Relaxed structures from a DFT study of C on S's site in WS2 (P63/mmc); 2H polytype, at the measured lattice

They can include metastable forms, forms that only their symmetry keeps from distorting, and reference structures, such as a clean host or a free molecule. Many lattices were held, and may come from another functional. Learned potentials proposed many of the starting structures, and made any amorphous part.

A supercell with the defect (1 C, 79 S and 40 W atoms), relaxed in r2SCAN:
120
Lattice="6.306 -10.9223 0 3.153 0 12.323 -11.0355 -8.1917 0" pbc="T T T"
S -3.154 -18.205 1.51
S -4.73 -15.475 1.513
S -1.577 -15.473 1.514
S -6.306 -12.744 1.514
S -3.154 -12.743 1.516
S -0.001 -12.742 1.512
S 3.157 -12.74 1.508
S -7.883 -10.013 1.512
S -4.73 -10.014 1.515
S -1.578 -10.013 1.514
S 1.576 -10.013 1.51
S 4.729 -10.019 1.508
S -6.306 -7.283 1.513
S -3.154 -7.283 1.513
S 0 -7.282 1.512
S 3.152 -7.283 1.512
S -4.73 -4.55 1.511
S -1.577 -4.551 1.509
S 1.575 -4.552 1.511
S -0.006 -1.818 1.508
W -4.731 -17.296 3.076
W -1.577 -17.295 3.077
W -6.307 -14.565 3.079
W -3.154 -14.565 3.08
W 0.001 -14.562 3.078
W -7.884 -11.835 3.078
W -4.73 -11.834 3.082
W -1.575 -11.833 3.081
W 1.577 -11.833 3.075
W 4.728 -11.833 3.081
W -9.461 -9.103 3.077
W -6.306 -9.103 3.079
W -3.152 -9.102 3.08
W 0 -9.103 3.077
W 3.154 -9.104 3.076
W -4.729 -6.37 3.078
W -1.577 -6.372 3.076
W 1.576 -6.373 3.079
W -3.153 -3.64 3.075
W 0 -3.641 3.075
S -3.154 -18.204 4.642
S -4.731 -15.476 4.646
S -1.576 -15.475 4.646
S -6.308 -12.745 4.646
S -3.153 -12.744 4.648
S 0.002 -12.743 4.646
S 3.151 -12.744 4.645
S -7.883 -10.014 4.643
S -4.73 -10.012 4.648
S -1.576 -10.012 4.647
S 1.577 -10.013 4.643
S 4.729 -10.012 4.645
S -6.306 -7.282 4.645
S -3.152 -7.281 4.646
S -0.001 -7.282 4.644
S 3.153 -7.284 4.645
S -1.576 -4.551 4.643
S 1.575 -4.552 4.644
S -4.728 -4.55 4.645
S -0.001 -1.823 4.643
S 1.584 -0.909 7.555
S -1.551 -17.285 7.68
S -3.148 -14.57 7.698
S 0.012 -14.562 7.695
S 3.169 -14.559 7.694
S -4.728 -11.834 7.698
S -1.576 -11.839 7.697
S 1.576 -11.836 7.695
S 4.721 -11.824 7.678
S -6.282 -9.091 7.68
S -3.144 -9.104 7.696
S 0 -9.11 7.692
S 3.146 -9.103 7.685
S 6.297 -9.095 7.679
S -4.707 -6.363 7.686
S -1.567 -6.377 7.691
S 1.579 -6.386 7.685
S 4.731 -6.377 7.696
S 0.01 -3.659 7.678
S 3.159 -3.66 7.68
W 7.89 -10.053 9.218
W 4.726 -10.008 9.248
W -6.285 -7.274 9.248
W 1.582 -4.564 9.249
W 0.041 -1.801 9.217
W 3.126 -1.801 9.217
W -1.563 -15.482 9.256
W 1.593 -15.47 9.259
W -3.154 -12.748 9.262
W 0.004 -12.746 9.263
W 3.164 -12.735 9.254
W -4.729 -10.005 9.256
W -1.573 -10.018 9.263
W 1.577 -10.016 9.258
W -3.142 -7.281 9.26
W 0.005 -7.289 9.258
W 3.152 -7.288 9.257
W 6.306 -7.294 9.257
W -1.557 -4.553 9.252
W 4.723 -4.555 9.256
C 1.584 -0.911 10.173
S -1.579 -17.326 10.804
S -3.148 -14.578 10.822
S 0.011 -14.57 10.826
S 3.176 -14.557 10.82
S -4.735 -11.831 10.822
S -1.576 -11.839 10.829
S 1.586 -11.835 10.824
S 4.77 -11.828 10.803
S -6.332 -9.095 10.804
S -3.15 -9.101 10.825
S 0.004 -9.107 10.827
S 3.156 -9.107 10.823
S 6.325 -9.137 10.805
S -4.716 -6.367 10.823
S -1.563 -6.37 10.824
S 1.58 -6.377 10.823
S 4.73 -6.378 10.822
S 0.029 -3.615 10.803
S 3.137 -3.616 10.804
